Relaxed structures: I4mm Pb2ZrTiO6(110) [perovskite (100)] on Pbam PbZrO3(001)

2 cells of Pb2ZrTiO6(110) on 1 of PbZrO3(001), with [1-11] along [100]; the film is strained by +3.7% and +0.5% in the plane and −1.2% along its normal. The learned potential PET-MAD placed the film on the substrate, for up to three pairs of terminations. DFT then relaxed up to 6 Å on each side of the interface, with the rest of the substrate held and the rest of the film rigid, and the same atoms of each slab alone.

The interface (132 O, 44 Pb, 10 Ti and 34 Zr atoms), relaxed in r2SCAN+rVV10:
220
Lattice="5.8805 0 0 0 11.8044 0 0 0 56" pbc="T T F"
Pb 1.123 1.361 6.588
Pb 4.069 4.543 6.596
Pb 1.805 7.257 6.603
Pb 4.75 10.448 6.603
O 4.814 0.945 6.726
O 1.878 4.953 6.727
O 3.997 6.843 6.729
O 1.06 10.867 6.728
O 0.334 2.697 8.408
O 3.272 3.201 8.407
O 2.614 8.608 8.408
O 5.556 9.095 8.403
Zr 4.384 1.483 8.693
Zr 1.443 4.419 8.694
Zr 4.435 7.383 8.692
Zr 1.496 10.324 8.693
O 5.875 5.896 8.761
O 2.944 11.802 8.764
O 2.935 5.903 9.231
O 5.878 11.8 9.233
Pb 1.174 1.439 10.768
O 4.551 1.85 10.756
O 1.608 4.05 10.756
Pb 4.113 4.468 10.768
Pb 1.763 7.347 10.77
O 4.275 7.749 10.755
O 1.337 9.956 10.756
Pb 4.701 10.369 10.77
O 0 0 12.42
O 2.94 5.902 12.42
O 2.94 0 12.627
O 0 5.902 12.627
Zr 4.36 1.469 12.807
Zr 1.42 4.433 12.807
Zr 4.46 7.371 12.807
Zr 1.52 10.335 12.807
O 0.182 2.816 13.072
O 3.122 3.086 13.072
O 2.759 8.718 13.072
O 5.699 8.989 13.072
O 4.705 1.11 14.858
Pb 1.231 1.52 14.858
Pb 4.172 4.382 14.858
O 1.764 4.792 14.858
O 4.116 7.013 14.858
Pb 1.709 7.422 14.858
Pb 4.649 10.284 14.858
O 1.176 10.694 14.858
O 0.182 2.816 16.645
O 3.122 3.086 16.645
O 2.759 8.718 16.645
O 5.699 8.989 16.645
Zr 4.36 1.469 16.91
Zr 1.42 4.433 16.91
Zr 4.46 7.371 16.91
Zr 1.52 10.335 16.91
O 2.94 0 17.09
O 0 5.902 17.09
O 0 0 17.297
O 2.94 5.902 17.297
Pb 1.189 1.45 18.955
O 4.562 1.858 18.955
O 1.622 4.045 18.955
Pb 4.129 4.452 18.955
Pb 1.752 7.352 18.955
O 4.259 7.76 18.955
O 1.319 9.947 18.955
Pb 4.692 10.354 18.955
O 0 0 20.613
O 2.94 5.902 20.613
O 2.94 0 20.82
O 0 5.902 20.82
Zr 4.36 1.469 21
Zr 1.42 4.433 21
Zr 4.46 7.371 21
Zr 1.52 10.335 21
O 0.182 2.816 21.265
O 3.122 3.086 21.265
O 2.759 8.718 21.265
O 5.699 8.989 21.265
O 4.705 1.11 23.051
Pb 1.231 1.52 23.051
Pb 4.172 4.382 23.051
O 1.764 4.792 23.051
O 4.116 7.013 23.051
Pb 1.709 7.422 23.051
Pb 4.649 10.284 23.051
O 1.176 10.694 23.051
O 0.181 2.838 24.846
O 5.681 9.008 24.781
O 3.123 3.076 24.902
O 2.786 8.742 24.864
Zr 4.354 1.45 25.084
Zr 1.433 4.459 25.097
Zr 4.391 7.344 25.112
Zr 1.489 10.3 25.096
O 0.111 6.016 25.235
O 2.925 11.801 25.311
O 3.011 5.868 25.429
O 0.011 0.023 25.482
Pb 1.129 1.387 27.134
O 1.159 9.884 27.133
Pb 4.638 10.314 27.114
O 4.654 1.857 27.153
O 1.564 4.234 27.169
Pb 4.07 4.276 27.224
Pb 1.23 7.249 27.204
O 4.736 7.734 27.164
O 0.001 11.762 28.75
O 0.007 5.896 28.878
O 2.969 8.875 28.993
O 3.044 3.028 29.061
Zr 4.335 1.531 29.226
Zr 1.342 4.418 29.219
Zr 4.349 7.447 29.202
Zr 1.453 10.256 29.178
O 2.972 5.863 29.473
O 2.965 11.76 29.484
O 0.104 2.817 29.608
O 0.063 8.77 29.631
O 4.607 1.36 31.349
O 1.556 10.183 31.328
O 1.559 4.282 31.355
O 4.586 7.279 31.357
Ti 0.257 2.579 31.589
Zr 3.178 5.556 31.576
Ti 0.231 8.501 31.584
Zr 3.151 11.464 31.596
O 1.585 1.399 31.744
O 1.559 7.308 31.741
O 4.639 4.28 31.768
O 4.612 10.18 31.797
Pb 0.044 5.351 33.431
O 0.287 2.959 33.482
O 0.293 8.877 33.489
Pb 0.004 11.251 33.469
O 3.17 0.023 33.616
Pb 2.978 2.412 33.62
O 3.167 5.917 33.602
Pb 2.952 8.303 33.582
O 1.759 1.41 35.535
O 4.497 1.424 35.536
Zr 0.152 2.665 35.536
O 1.735 4.37 35.543
O 4.62 4.419 35.506
Ti 3.115 5.57 35.529
O 1.755 7.308 35.532
O 4.496 7.314 35.537
Zr 0.147 8.555 35.536
O 4.619 10.324 35.507
Ti 3.104 11.468 35.537
O 1.727 10.276 35.555
O 3.155 0.022 37.437
Pb 3.08 2.398 37.409
O 3.155 5.924 37.437
Pb 3.08 8.3 37.409
O 0.217 2.97 37.58
Pb 0.14 5.347 37.596
O 0.217 8.872 37.58
Pb 0.14 11.25 37.596
O 1.651 1.444 39.501
O 4.627 1.458 39.498
Ti 0.192 2.599 39.495
O 1.555 4.38 39.495
O 4.705 4.385 39.496
Zr 3.109 5.624 39.494
O 1.651 7.346 39.501
O 4.627 7.36 39.498
Ti 0.192 8.501 39.495
O 1.555 10.282 39.495
O 4.705 10.287 39.496
Zr 3.109 11.526 39.494
O 0.214 2.973 41.409
Pb 0.14 5.349 41.38
O 0.214 8.875 41.409
Pb 0.14 11.252 41.38
O 3.158 0.019 41.551
Pb 3.08 2.396 41.568
O 3.158 5.921 41.551
Pb 3.08 8.299 41.568
O 1.764 1.434 43.467
O 4.495 1.429 43.467
Zr 0.169 2.673 43.466
O 1.687 4.409 43.469
O 4.592 4.395 43.472
Ti 3.132 5.55 43.467
O 1.764 7.336 43.467
O 4.495 7.331 43.467
Zr 0.169 8.575 43.466
O 1.687 10.311 43.469
O 4.592 10.297 43.472
Ti 3.132 11.452 43.467
Pb 3.058 2.415 45.338
Pb 3.058 8.317 45.338
O 3.103 0.011 45.38
O 3.103 5.913 45.38
O 0.244 2.999 45.514
Pb 0.337 5.373 45.464
O 0.244 8.901 45.514
Pb 0.337 11.276 45.464
O 1.852 1.648 47.339
O 1.852 7.55 47.339
O 1.491 4.562 47.381
O 1.491 10.464 47.381
O 4.789 1.29 47.501
Ti 0.166 2.629 47.47
Zr 3.251 5.625 47.465
O 4.789 7.193 47.501
Ti 0.166 8.531 47.47
Zr 3.251 11.527 47.465
O 4.65 4.19 47.559
O 4.65 10.092 47.559
Pb 2.826 2.349 49.334
O 0.539 2.916 49.3
Pb 0.427 5.224 49.302
Pb 2.826 8.251 49.334
O 0.539 8.818 49.3
Pb 0.427 11.126 49.302
O 2.766 0.09 49.411
O 2.766 5.992 49.411

The strained slab of I4mm Pb2ZrTiO6(110) [perovskite (100)] alone (60 O, 20 Pb, 10 Ti and 10 Zr atoms), relaxed in r2SCAN+rVV10:
100
Lattice="5.8805 0 0 0 11.8044 0 0 0 32" pbc="T T F"
O 1.507 10.206 7.047
O 1.566 1.426 7.103
O 4.763 4.302 7.05
O 1.692 4.362 7.123
O 4.702 7.327 7.092
O 4.58 10.26 7.122
O 4.638 1.418 7.175
Zr 3.243 5.619 7.167
O 1.629 7.322 7.182
Zr 3.026 11.516 7.165
Ti 0.131 2.635 7.252
Ti 0.246 8.537 7.251
Pb 0.331 5.489 8.69
Pb 0.058 11.39 8.69
O 0.225 2.926 9.022
O 0.167 8.83 9.021
Pb 3.039 2.439 9.125
O 3.202 5.868 9.106
Pb 3.187 8.341 9.137
O 3.065 11.766 9.105
O 4.487 1.425 11.025
O 1.765 7.327 11.037
O 1.753 1.434 11.068
Zr 0.152 2.68 11.093
O 1.733 4.384 11.059
O 4.58 4.385 11.132
Ti 3.148 5.549 11.088
O 4.498 7.343 11.055
Zr 0.193 8.585 11.093
O 1.704 10.277 11.114
O 4.551 10.294 11.079
Ti 3.106 11.453 11.088
Pb 3.079 2.409 12.947
Pb 3.079 8.311 12.947
O 3.153 0.032 12.976
O 3.153 5.935 12.976
O 0.215 2.981 13.118
Pb 0.138 5.358 13.135
O 0.215 8.883 13.118
Pb 0.138 11.26 13.135
O 1.65 1.455 15.039
O 4.625 1.469 15.036
Ti 0.19 2.61 15.034
O 1.553 4.391 15.034
O 4.703 4.396 15.034
Zr 3.107 5.635 15.033
O 1.65 7.357 15.039
O 4.625 7.371 15.036
Ti 0.19 8.512 15.034
O 1.553 10.293 15.034
O 4.703 10.298 15.034
Zr 3.107 11.537 15.033
O 0.213 2.983 16.948
Pb 0.138 5.36 16.919
O 0.213 8.886 16.948
Pb 0.138 11.262 16.919
O 3.156 0.029 17.09
Pb 3.078 2.407 17.107
O 3.156 5.932 17.09
Pb 3.078 8.309 17.107
O 1.762 1.445 19.006
O 4.493 1.44 19.006
Zr 0.167 2.684 19.005
O 1.685 4.42 19.008
O 4.59 4.406 19.011
Ti 3.13 5.561 19.006
O 1.762 7.347 19.006
O 4.493 7.342 19.006
Zr 0.167 8.586 19.005
O 1.685 10.322 19.008
O 4.59 10.308 19.011
Ti 3.13 11.463 19.006
O 3.101 0.021 20.918
Pb 3.056 2.425 20.876
O 3.101 5.924 20.918
Pb 3.056 8.328 20.876
Pb 0.335 5.384 21.003
Pb 0.335 11.287 21.003
O 0.242 3.01 21.052
O 0.242 8.912 21.052
O 1.85 1.659 22.877
O 1.489 4.572 22.92
O 1.85 7.561 22.877
O 1.489 10.475 22.92
O 4.787 1.301 23.04
Ti 0.164 2.64 23.009
Zr 3.249 5.636 23.004
O 4.787 7.204 23.04
Ti 0.164 8.542 23.009
Zr 3.249 11.538 23.004
O 4.648 4.201 23.098
O 4.648 10.103 23.098
O 0.537 2.927 24.839
Pb 0.425 5.234 24.84
O 0.537 8.829 24.839
Pb 0.425 11.137 24.84
O 2.764 0.101 24.95
Pb 2.824 2.36 24.873
O 2.764 6.003 24.95
Pb 2.824 8.262 24.873

The interface (132 O, 44 Pb, 10 Ti and 34 Zr atoms), relaxed in r2SCAN+rVV10:
220
Lattice="5.8805 0 0 0 11.8044 0 0 0 57.6" pbc="T T F"
Pb 0.816 1.592 7.282
Pb 3.758 4.315 7.282
Pb 1.85 7.668 7.624
O 4.185 7.847 7.586
O 1.24 9.854 7.585
Pb 4.792 10.034 7.619
O 4.606 2.264 7.749
O 1.671 3.641 7.748
O 0.28 0.316 9.175
O 3.228 5.578 9.181
O 0.258 6.092 9.417
O 3.192 11.617 9.413
Zr 4.489 7.271 9.552
Zr 1.544 10.436 9.55
Zr 4.364 1.495 9.686
Zr 1.427 4.406 9.685
O 2.529 8.52 9.691
O 5.467 9.186 9.69
O 2.973 2.888 10.192
O 0.034 3.013 10.19
O 4.12 7.146 11.615
O 1.182 10.557 11.614
O 4.71 1.018 11.695
Pb 1.242 1.542 11.673
Pb 4.179 4.365 11.673
O 1.774 4.884 11.696
Pb 1.685 7.46 11.683
Pb 4.629 10.252 11.685
O 0.182 2.816 13.457
O 3.122 3.086 13.457
O 2.759 8.718 13.457
O 5.699 8.989 13.457
Zr 4.36 1.469 13.722
Zr 1.42 4.433 13.722
Zr 4.46 7.371 13.722
Zr 1.52 10.335 13.722
O 2.94 0 13.903
O 0 5.902 13.903
O 0 0 14.11
O 2.94 5.902 14.11
Pb 1.189 1.45 15.767
O 4.562 1.858 15.767
O 1.622 4.045 15.767
Pb 4.129 4.452 15.767
Pb 1.752 7.352 15.767
O 4.259 7.76 15.767
O 1.319 9.947 15.767
Pb 4.692 10.354 15.767
O 0 0 17.425
O 2.94 5.902 17.425
O 2.94 0 17.632
O 0 5.902 17.632
Zr 4.36 1.469 17.812
Zr 1.42 4.433 17.812
Zr 4.46 7.371 17.812
Zr 1.52 10.335 17.812
O 0.182 2.816 18.078
O 3.122 3.086 18.078
O 2.759 8.718 18.078
O 5.699 8.989 18.078
O 4.705 1.11 19.864
Pb 1.231 1.52 19.864
Pb 4.172 4.382 19.864
O 1.764 4.792 19.864
O 4.116 7.013 19.864
Pb 1.709 7.422 19.864
Pb 4.649 10.284 19.864
O 1.176 10.694 19.864
O 0.182 2.816 21.65
O 3.122 3.086 21.65
O 2.759 8.718 21.65
O 5.699 8.989 21.65
Zr 4.36 1.469 21.915
Zr 1.42 4.433 21.915
Zr 4.46 7.371 21.915
Zr 1.52 10.335 21.915
O 2.94 0 22.095
O 0 5.902 22.095
O 0 0 22.302
O 2.94 5.902 22.302
Pb 1.189 1.45 23.96
O 4.562 1.858 23.96
O 1.622 4.045 23.96
Pb 4.129 4.452 23.96
Pb 1.752 7.352 23.96
O 4.259 7.76 23.96
O 1.319 9.947 23.96
Pb 4.692 10.354 23.96
O 0 0 25.618
O 2.94 5.902 25.618
O 5.877 5.901 25.826
O 2.955 11.803 25.929
Zr 4.367 1.509 25.993
Zr 1.419 4.437 26.008
Zr 4.462 7.381 26.009
Zr 1.52 10.321 25.988
O 3.137 3.113 26.226
O 2.749 8.702 26.213
O 0.209 2.794 26.287
O 5.676 9.014 26.27
O 4.067 6.982 28.047
Pb 1.71 7.525 28.049
O 4.602 1.21 28.069
Pb 4.136 4.363 28.078
O 1.805 4.801 28.06
O 1.294 10.541 28.059
Pb 4.645 10.467 28.113
Pb 1.236 1.424 28.154
O 2.962 2.935 29.715
O 2.916 8.833 29.705
O 0.022 5.956 29.924
O 0.063 0.031 29.999
Zr 4.331 1.501 30.139
Zr 1.405 4.561 30.09
Zr 4.381 7.354 30.08
Zr 1.482 10.381 30.142
O 0.082 2.91 30.355
O 0.012 8.848 30.394
O 3.018 5.834 30.533
O 3.041 11.723 30.506
O 1.667 4.346 32.249
O 4.486 7.268 32.239
O 4.526 1.378 32.253
O 1.692 10.244 32.286
Zr 0.286 2.637 32.482
Ti 3.196 5.566 32.483
Zr 0.201 8.548 32.5
Ti 3.2 11.479 32.509
O 4.529 4.385 32.63
O 1.733 1.349 32.684
O 1.66 7.257 32.7
O 4.535 10.297 32.655
Pb 2.944 8.323 34.348
O 3.261 0.051 34.396
Pb 3.022 2.435 34.373
O 3.24 5.941 34.386
O 0.244 2.992 34.503
Pb 0.035 5.385 34.487
O 0.23 8.904 34.522
Pb 0.043 11.294 34.517
O 1.7 1.5 36.41
O 4.688 1.456 36.447
Ti 0.192 2.65 36.434
O 1.572 4.39 36.438
O 4.711 4.385 36.432
Zr 3.104 5.637 36.438
O 1.687 7.395 36.408
Ti 0.175 8.543 36.44
O 1.573 10.299 36.439
O 4.715 10.293 36.445
Zr 3.105 11.538 36.446
O 4.679 7.349 36.461
O 0.229 3.002 38.342
Pb 0.155 5.379 38.313
O 0.229 8.904 38.342
Pb 0.155 11.281 38.313
O 3.172 0.048 38.484
Pb 3.095 2.425 38.501
O 3.172 5.95 38.484
Pb 3.095 8.328 38.501
O 1.779 1.463 40.4
O 4.509 1.458 40.4
Zr 0.183 2.702 40.398
O 1.702 4.438 40.402
O 4.606 4.424 40.405
Ti 3.146 5.579 40.4
O 1.779 7.365 40.4
O 4.509 7.36 40.4
Zr 0.183 8.604 40.398
O 1.702 10.34 40.402
O 4.606 10.327 40.405
Ti 3.146 11.481 40.4
O 3.169 0.051 42.313
Pb 3.095 2.428 42.285
O 3.169 5.953 42.313
Pb 3.095 8.33 42.285
O 0.232 2.999 42.456
Pb 0.154 5.377 42.472
O 0.232 8.901 42.456
Pb 0.154 11.279 42.472
O 1.666 1.473 44.377
O 4.642 1.487 44.373
Ti 0.206 2.628 44.371
O 1.569 4.409 44.371
O 4.719 4.414 44.371
Zr 3.123 5.653 44.37
O 1.666 7.375 44.377
O 4.642 7.389 44.373
Ti 0.206 8.53 44.371
O 1.569 10.311 44.371
O 4.719 10.316 44.371
Zr 3.123 11.555 44.37
Pb 0.132 5.395 46.242
Pb 0.132 11.297 46.242
O 0.177 2.991 46.284
O 0.177 8.893 46.284
O 3.199 0.077 46.418
Pb 3.292 2.451 46.368
O 3.199 5.979 46.418
Pb 3.292 8.354 46.368
O 4.807 4.628 48.243
O 4.807 10.531 48.243
O 4.445 1.64 48.285
O 4.445 7.542 48.285
Zr 0.325 2.703 48.37
O 1.863 4.271 48.405
Ti 3.121 5.61 48.374
Zr 0.325 8.605 48.37
O 1.863 10.173 48.405
Ti 3.121 11.512 48.374
O 1.724 1.268 48.464
O 1.724 7.17 48.464
Pb 3.382 2.302 50.206
Pb 5.781 5.329 50.238
O 3.494 5.896 50.204
Pb 3.382 8.204 50.206
Pb 5.781 11.231 50.238
O 3.494 11.799 50.204
O 5.721 3.07 50.315
O 5.721 8.973 50.315

The interface (132 O, 44 Pb, 10 Ti and 34 Zr atoms), relaxed in r2SCAN+rVV10:
220
Lattice="5.8805 0 0 0 11.8044 0 0 0 56" pbc="T T F"
O 0.055 2.835 6.715
O 2.994 3.064 6.716
O 2.888 8.742 6.712
O 5.832 8.959 6.702
O 2.938 0.002 6.989
Zr 4.312 1.585 7.016
Zr 1.372 4.317 7.018
O 5.872 5.895 6.994
Zr 4.505 7.492 7.016
Zr 1.564 10.216 7.019
O 2.937 5.903 7.299
O 0.001 11.802 7.299
Pb 1.255 1.322 8.815
Pb 4.201 4.589 8.811
Pb 1.68 7.224 8.823
Pb 4.617 10.495 8.83
O 4.401 1.775 8.956
O 1.453 4.12 8.957
O 4.426 7.681 8.957
O 1.484 10.019 8.958
O 0.002 0 10.553
O 2.937 5.905 10.55
O 5.878 5.901 10.892
O 2.945 11.802 10.889
Zr 4.368 1.481 11.033
Zr 1.427 4.426 11.031
Zr 4.452 7.381 11.032
Zr 1.513 10.328 11.032
O 0.182 2.816 11.289
O 3.122 3.086 11.289
O 2.759 8.718 11.289
O 5.699 8.989 11.289
O 4.705 1.11 13.075
Pb 1.231 1.52 13.075
Pb 4.172 4.382 13.075
O 1.764 4.792 13.075
O 4.116 7.013 13.075
Pb 1.709 7.422 13.075
Pb 4.649 10.284 13.075
O 1.176 10.694 13.075
O 0.182 2.816 14.861
O 3.122 3.086 14.861
O 2.759 8.718 14.861
O 5.699 8.989 14.861
Zr 4.36 1.469 15.126
Zr 1.42 4.433 15.126
Zr 4.46 7.371 15.126
Zr 1.52 10.335 15.126
O 2.94 0 15.307
O 0 5.902 15.307
O 0 0 15.514
O 2.94 5.902 15.514
Pb 1.189 1.45 17.172
O 4.562 1.858 17.172
O 1.622 4.045 17.172
Pb 4.129 4.452 17.172
Pb 1.752 7.352 17.172
O 4.259 7.76 17.172
O 1.319 9.947 17.172
Pb 4.692 10.354 17.172
O 0 0 18.829
O 2.94 5.902 18.829
O 2.94 0 19.036
O 0 5.902 19.036
Zr 4.36 1.469 19.217
Zr 1.42 4.433 19.217
Zr 4.46 7.371 19.217
Zr 1.52 10.335 19.217
O 0.182 2.816 19.482
O 3.122 3.086 19.482
O 2.759 8.718 19.482
O 5.699 8.989 19.482
O 4.705 1.11 21.268
Pb 1.231 1.52 21.268
Pb 4.172 4.382 21.268
O 1.764 4.792 21.268
O 4.116 7.013 21.268
Pb 1.709 7.422 21.268
Pb 4.649 10.284 21.268
O 1.176 10.694 21.268
O 0.182 2.816 23.054
O 3.122 3.086 23.054
O 2.759 8.718 23.054
O 5.699 8.989 23.054
Zr 4.36 1.469 23.319
Zr 1.42 4.433 23.319
Zr 4.46 7.371 23.319
Zr 1.52 10.335 23.319
O 2.94 0 23.5
O 0 5.902 23.5
O 0 0 23.707
O 2.94 5.902 23.707
Pb 1.175 1.405 25.384
O 4.535 1.86 25.366
O 1.647 4.069 25.362
Pb 4.116 4.396 25.384
Pb 1.766 7.305 25.379
O 4.285 7.761 25.367
O 1.294 9.97 25.362
Pb 4.705 10.303 25.38
O 5.873 0.039 27.084
O 2.938 5.95 27.088
O 2.889 0.022 27.233
O 0.041 5.913 27.234
Zr 4.329 1.432 27.397
Zr 1.42 4.387 27.408
Zr 4.493 7.334 27.395
Zr 1.521 10.289 27.408
O 3.123 3.105 27.613
O 5.709 8.998 27.62
O 0.126 2.855 27.664
O 2.826 8.768 27.669
O 1.738 4.763 29.447
O 1.205 10.669 29.447
O 4.532 1.414 29.52
Pb 4.269 4.086 29.489
O 4.29 7.312 29.52
Pb 4.553 9.987 29.486
Pb 1.113 1.359 29.554
Pb 1.831 7.26 29.55
O 0.029 2.972 31.323
O 2.914 8.877 31.321
Ti 4.313 1.303 31.448
O 3.098 3.046 31.366
Zr 1.448 4.343 31.436
Ti 4.511 7.205 31.446
O 5.726 8.946 31.364
Zr 1.495 10.247 31.435
O 2.918 0.116 31.531
O 0.022 6.016 31.532
O 5.816 0.162 31.589
O 3.002 6.066 31.59
O 4.427 1.722 33.367
Pb 4.271 4.07 33.407
O 4.395 7.626 33.366
Pb 4.555 9.973 33.403
Pb 1.279 1.115 33.481
O 1.592 4.562 33.496
Pb 1.662 7.018 33.473
O 1.35 10.466 33.495
O 0.062 0.129 35.4
O 2.812 0.074 35.385
Zr 4.337 1.355 35.407
O 0.049 3.081 35.412
O 2.963 3.119 35.431
Ti 1.437 4.263 35.407
O 0.123 5.97 35.403
O 2.875 6.036 35.383
Zr 4.465 7.258 35.405
O 2.911 8.99 35.425
O 5.877 9.014 35.418
Ti 1.496 10.162 35.407
Pb 1.422 1.093 37.287
O 1.496 4.618 37.315
Pb 1.422 6.995 37.287
O 1.496 10.521 37.315
O 4.44 1.664 37.458
Pb 4.362 4.042 37.474
O 4.44 7.567 37.458
Pb 4.362 9.944 37.474
O 5.874 0.139 39.379
O 2.969 0.152 39.375
Ti 4.414 1.294 39.373
O 3.046 3.079 39.373
O 5.777 3.075 39.373
Zr 1.451 4.318 39.372
O 5.874 6.041 39.379
O 2.969 6.055 39.375
Ti 4.414 7.196 39.373
O 3.046 8.982 39.373
O 5.777 8.977 39.373
Zr 1.451 10.221 39.372
O 4.437 1.667 41.287
Pb 4.362 4.044 41.258
O 4.437 7.569 41.287
Pb 4.362 9.946 41.258
Pb 1.422 1.091 41.446
O 1.499 4.615 41.429
Pb 1.422 6.993 41.446
O 1.499 10.518 41.429
O 0.106 0.128 43.345
O 2.837 0.123 43.345
Zr 4.391 1.367 43.344
O 0.029 3.103 43.347
Ti 1.473 4.245 43.345
O 0.106 6.03 43.345
O 2.837 6.026 43.345
Zr 4.391 7.269 43.344
O 0.029 9.006 43.347
Ti 1.473 10.147 43.345
O 2.933 3.09 43.35
O 2.933 8.992 43.35
Pb 1.399 1.109 45.215
Pb 1.399 7.011 45.215
Pb 4.559 4.068 45.342
O 1.444 4.607 45.257
Pb 4.559 9.97 45.342
O 1.444 10.509 45.257
O 4.466 1.694 45.391
O 4.466 7.596 45.391
O 0.194 0.343 47.217
O 0.194 6.245 47.217
Ti 4.388 1.324 47.348
O 5.713 3.256 47.259
Zr 1.593 4.32 47.343
Ti 4.388 7.226 47.348
O 5.713 9.158 47.259
Zr 1.593 10.222 47.343
O 2.991 2.885 47.437
O 3.131 5.887 47.379
O 2.991 8.787 47.437
O 3.131 11.789 47.379
Pb 1.167 1.043 49.212
O 4.761 1.611 49.178
Pb 4.649 3.918 49.18
Pb 1.167 6.945 49.212
O 4.761 7.513 49.178
Pb 4.649 9.82 49.18
O 1.108 4.687 49.289
O 1.108 10.589 49.289
